Relaxed structures: Fm-3m Ag(100) on C2/m CuNbO3(110)

5 cells of Ag(100) on 1 of CuNbO3(110), with [031] along [1-10]; the film is strained by +3.9% and −2.1% in the plane and −0.8% along its normal. The learned potential PET-MAD placed the film on the substrate, for up to three pairs of terminations. DFT then relaxed up to 6 Å on each side of the interface, with the rest of the substrate held and the rest of the film rigid, and the same atoms of each slab alone.

The interface (30 Ag, 16 Cu, 16 Nb and 48 O atoms), relaxed in r2SCAN+rVV10:
110
Lattice="6.34 0 0 0.1782 6.6822 0 0 0 50.4" pbc="T T F"
O 2.152 4.808 6.815
Cu 2.86 6.419 7.244
O 4.489 3.447 7.251
Cu 5.193 5.119 7.353
O 0.738 2.466 7.468
O 5.731 0.064 7.599
O 3.358 1.391 7.66
Nb 2.476 3.261 7.707
Nb 5.354 1.785 7.992
O 2.53 3.653 9.507
O 5.346 2.052 9.866
O 1.981 6.176 10.824
O 4.552 4.629 11.166
Nb 2.528 4.519 11.258
Cu 2.633 0.952 11.471
O 0.779 3.616 11.546
Nb 5.434 2.862 11.596
Cu 5.243 6.211 11.873
O 3.383 2.518 12.033
O 5.878 1.107 12.44
O 2.688 4.675 13.268
O 5.197 3.278 13.661
Cu 3.493 6.256 13.838
Nb 3.146 2.921 14.127
O 1.441 2.174 14.169
Cu 5.905 4.859 14.256
O 4.01 1.157 14.532
Nb 6.042 1.322 14.462
O 0.354 6.335 14.925
O 3.314 3.71 15.805
O 5.967 2.222 16.2
O 2.766 6.279 17.081
Nb 3.24 4.61 17.543
O 5.272 4.775 17.474
Cu 3.376 1.073 17.75
O 1.5 3.758 17.837
Nb 6.135 3.011 17.879
Cu 5.967 6.359 18.167
O 4.085 2.654 18.345
O 0.253 1.257 18.738
O 3.404 4.825 19.566
O 5.912 3.428 19.958
Cu 4.208 6.406 20.136
Nb 3.862 3.071 20.424
O 2.157 2.324 20.467
Cu 0.28 5.009 20.553
O 4.725 1.307 20.829
Nb 0.417 1.472 20.76
O 1.069 6.485 21.223
O 4.03 3.86 22.103
O 0.342 2.372 22.498
O 3.481 6.429 23.378
Nb 3.955 4.76 23.841
O 5.987 4.925 23.771
Cu 4.092 1.224 24.047
O 2.216 3.908 24.134
Nb 0.51 3.161 24.177
Cu 0.342 6.509 24.465
O 4.8 2.804 24.642
O 0.969 1.407 25.035
O 4.119 4.975 25.863
O 0.281 3.574 26.273
Cu 4.937 6.554 26.409
Nb 4.576 3.228 26.724
O 2.873 2.48 26.779
Cu 1.024 5.147 26.822
Nb 1.139 1.57 27.037
O 5.436 1.455 27.109
O 1.859 6.596 27.474
O 4.684 4.065 28.438
O 1.058 2.409 28.797
Nb 4.651 4.286 30.333
Nb 1.15 2.787 30.594
O 0.316 4.648 30.62
O 2.909 3.562 30.729
O 4.301 5.992 30.801
O 5.491 2.557 31.04
Cu 1.076 6.19 31.246
O 1.571 1.19 31.436
Cu 4.653 0.91 31.691
Ag 2.673 1.728 33.528
Ag 1.433 4.422 33.541
Ag 4.004 5.724 33.517
Ag 0.033 0.344 33.634
Ag 5.211 3.02 33.553
Ag 0.765 2.381 35.54
Ag 3.315 3.725 35.514
Ag 5.872 5.022 35.545
Ag 4.491 1.046 35.556
Ag 2.131 6.389 35.562
Ag 0.05 0.368 37.561
Ag 2.626 1.718 37.581
Ag 5.198 3.042 37.571
Ag 1.43 4.382 37.577
Ag 4.002 5.709 37.58
Ag 4.509 1.039 39.594
Ag 0.741 2.376 39.594
Ag 3.313 3.712 39.594
Ag 5.884 5.048 39.594
Ag 2.116 6.385 39.594
Ag 0.049 0.367 41.625
Ag 2.62 1.703 41.625
Ag 5.192 3.04 41.625
Ag 1.424 4.376 41.625
Ag 3.995 5.713 41.625
Ag 4.503 1.036 43.613
Ag 0.735 2.373 43.613
Ag 3.306 3.709 43.613
Ag 5.878 5.046 43.613
Ag 2.11 6.382 43.613

The strained slab of Fm-3m Ag(100) alone (30 Ag atoms), relaxed in r2SCAN+rVV10:
30
Lattice="6.34 0 0 0.1782 6.6822 0 0 0 24" pbc="T T F"
Ag 0.029 0.36 6.971
Ag 2.601 1.697 6.971
Ag 5.173 3.033 6.971
Ag 1.404 4.369 6.971
Ag 3.976 5.706 6.971
Ag 4.487 1.028 8.958
Ag 0.719 2.364 8.958
Ag 3.29 3.7 8.958
Ag 5.862 5.037 8.958
Ag 2.094 6.373 8.958
Ag 0.033 0.359 10.989
Ag 2.605 1.695 10.989
Ag 5.177 3.032 10.989
Ag 1.408 4.368 10.989
Ag 3.98 5.705 10.989
Ag 4.491 1.028 13.011
Ag 0.723 2.364 13.011
Ag 3.295 3.701 13.011
Ag 5.866 5.037 13.011
Ag 2.098 6.374 13.011
Ag 0.031 0.356 15.042
Ag 2.602 1.692 15.042
Ag 5.174 3.029 15.042
Ag 1.405 4.365 15.042
Ag 3.977 5.702 15.042
Ag 4.485 1.025 17.029
Ag 0.716 2.362 17.029
Ag 3.288 3.698 17.029
Ag 5.86 5.035 17.029
Ag 2.091 6.371 17.029

The interface (30 Ag, 16 Cu, 16 Nb and 48 O atoms), relaxed in r2SCAN+rVV10:
110
Lattice="6.34 0 0 0.1782 6.6822 0 0 0 50.4" pbc="T T F"
O 5.029 2.11 7.023
O 1.868 6.198 8.093
O 4.343 4.659 8.28
O 0.819 3.576 8.392
Nb 5.327 2.837 8.538
Cu 2.504 1.007 8.697
Nb 2.397 4.598 8.739
Cu 5.104 6.234 9.003
O 3.296 2.572 9.251
O 5.754 1.14 9.586
O 2.518 4.735 10.614
O 5.162 3.301 10.858
Cu 3.436 6.253 11.165
O 1.467 2.174 11.298
Nb 3.247 2.834 11.342
Cu 5.875 4.878 11.417
Nb 6.096 1.383 11.575
O 4.009 1.133 11.801
O 0.35 6.369 12
O 3.314 3.71 12.974
O 5.967 2.222 13.368
O 2.766 6.279 14.249
O 5.272 4.775 14.642
Nb 3.24 4.61 14.711
Cu 3.376 1.073 14.918
Nb 6.135 3.011 15.047
O 1.5 3.758 15.005
Cu 5.967 6.359 15.335
O 4.085 2.654 15.513
O 0.253 1.257 15.906
O 3.404 4.825 16.734
O 5.912 3.428 17.127
Cu 4.208 6.406 17.304
O 2.157 2.324 17.635
Nb 3.862 3.071 17.593
Cu 0.28 5.009 17.722
Nb 0.417 1.472 17.928
O 4.725 1.307 17.998
O 1.069 6.485 18.391
O 4.03 3.86 19.271
O 0.342 2.372 19.666
O 3.481 6.429 20.547
O 5.987 4.925 20.94
Nb 3.955 4.76 21.009
Cu 4.092 1.224 21.216
Nb 0.51 3.161 21.345
O 2.216 3.908 21.302
Cu 0.342 6.509 21.633
O 4.8 2.804 21.811
O 0.969 1.407 22.204
O 4.119 4.975 23.031
O 0.287 3.578 23.424
Cu 4.924 6.556 23.602
O 2.872 2.474 23.933
Nb 4.577 3.221 23.89
Cu 0.996 5.159 24.019
Nb 1.133 1.622 24.226
O 5.44 1.457 24.295
O 1.784 6.635 24.688
O 4.745 4.01 25.569
O 1.058 2.522 25.964
O 4.169 6.569 26.881
O 0.352 5.072 27.222
Nb 4.628 4.886 27.31
Cu 4.796 1.36 27.512
Nb 1.178 3.339 27.628
O 2.913 4.041 27.626
Cu 1.035 6.651 27.884
O 5.505 2.934 28.091
O 1.682 1.516 28.463
O 4.867 5.099 29.325
O 1.02 3.662 29.736
Cu 5.68 6.653 29.95
Nb 5.298 3.352 30.219
Nb 1.874 1.658 30.403
O 3.53 2.619 30.406
Cu 1.772 5.186 30.439
O 6.194 1.546 30.647
O 2.489 0.015 30.885
O 5.538 4.144 31.799
Ag 2.665 0.178 33.326
Ag 5.241 1.428 33.317
Ag 1.467 2.774 33.26
Ag 0.346 5.52 33.289
Ag 3.882 4.152 33.394
Ag 0.758 0.802 35.307
Ag 3.347 2.134 35.315
Ag 5.908 3.471 35.312
Ag 2.107 4.824 35.342
Ag 4.719 6.136 35.299
Ag 2.648 0.143 37.339
Ag 5.22 1.468 37.344
Ag 1.448 2.797 37.329
Ag 4.015 4.144 37.334
Ag 0.247 5.478 37.348
Ag 0.76 0.802 39.354
Ag 3.332 2.138 39.354
Ag 5.904 3.475 39.354
Ag 2.135 4.811 39.354
Ag 4.707 6.147 39.354
Ag 2.639 0.13 41.385
Ag 5.211 1.466 41.385
Ag 1.443 2.802 41.385
Ag 4.014 4.139 41.385
Ag 0.246 5.475 41.385
Ag 0.754 0.799 43.373
Ag 3.325 2.136 43.373
Ag 5.897 3.472 43.373
Ag 2.129 4.808 43.373
Ag 4.7 6.145 43.373

The slab of C2/m CuNbO3(110) alone (16 Cu, 16 Nb and 48 O atoms), relaxed in r2SCAN+rVV10:
80
Lattice="6.34 0 0 0.1782 6.6822 0 0 0 38.4" pbc="T T F"
O 5.029 2.11 6.748
O 1.868 6.198 7.818
O 4.343 4.659 8.005
O 0.819 3.576 8.117
Nb 5.327 2.837 8.263
Cu 2.504 1.007 8.422
Nb 2.397 4.598 8.463
Cu 5.104 6.234 8.728
O 3.296 2.572 8.976
O 5.754 1.14 9.311
O 2.518 4.735 10.339
O 5.162 3.301 10.583
Cu 3.436 6.253 10.89
O 1.467 2.174 11.023
Nb 3.247 2.834 11.067
Cu 5.875 4.878 11.142
Nb 6.096 1.383 11.3
O 4.009 1.133 11.525
O 0.35 6.369 11.725
O 3.314 3.71 12.698
O 5.967 2.222 13.093
O 2.766 6.279 13.974
Nb 3.24 4.61 14.436
O 5.272 4.775 14.367
Cu 3.376 1.073 14.643
O 1.5 3.758 14.73
Nb 6.135 3.011 14.772
Cu 5.967 6.359 15.06
O 4.085 2.654 15.238
O 0.253 1.257 15.631
O 3.404 4.825 16.459
O 5.912 3.428 16.852
Cu 4.208 6.406 17.029
Nb 3.862 3.071 17.317
O 2.157 2.324 17.36
Cu 0.28 5.009 17.447
O 4.725 1.307 17.723
Nb 0.417 1.472 17.653
O 1.069 6.485 18.116
O 4.03 3.86 18.996
O 0.342 2.372 19.391
O 3.481 6.429 20.271
Nb 3.955 4.76 20.734
O 5.987 4.925 20.665
Cu 4.092 1.224 20.941
O 2.216 3.908 21.027
Nb 0.51 3.161 21.07
Cu 0.342 6.509 21.358
O 4.8 2.804 21.536
O 0.969 1.407 21.928
O 4.119 4.975 22.756
O 0.287 3.578 23.149
Cu 4.924 6.556 23.327
Nb 4.577 3.221 23.615
O 2.872 2.474 23.657
Cu 0.996 5.159 23.744
O 5.44 1.457 24.02
Nb 1.133 1.622 23.951
O 1.784 6.635 24.413
O 4.745 4.01 25.294
O 1.058 2.522 25.689
O 4.216 6.536 26.68
O 0.369 5.095 26.871
Nb 4.622 4.835 27.093
Cu 4.834 1.353 27.253
Nb 1.131 3.387 27.328
O 2.908 4.057 27.377
Cu 1.109 6.654 27.529
O 5.544 2.927 27.808
O 1.849 1.501 28.055
O 4.966 5.094 29.085
O 1.075 3.664 29.424
Cu 5.809 6.678 29.642
Nb 1.955 1.645 29.936
Cu 1.818 5.269 29.934
Nb 5.365 3.391 30.135
O 3.538 2.668 30.258
O 6.348 1.572 30.375
O 2.503 0.045 30.552
O 5.674 4.119 31.644
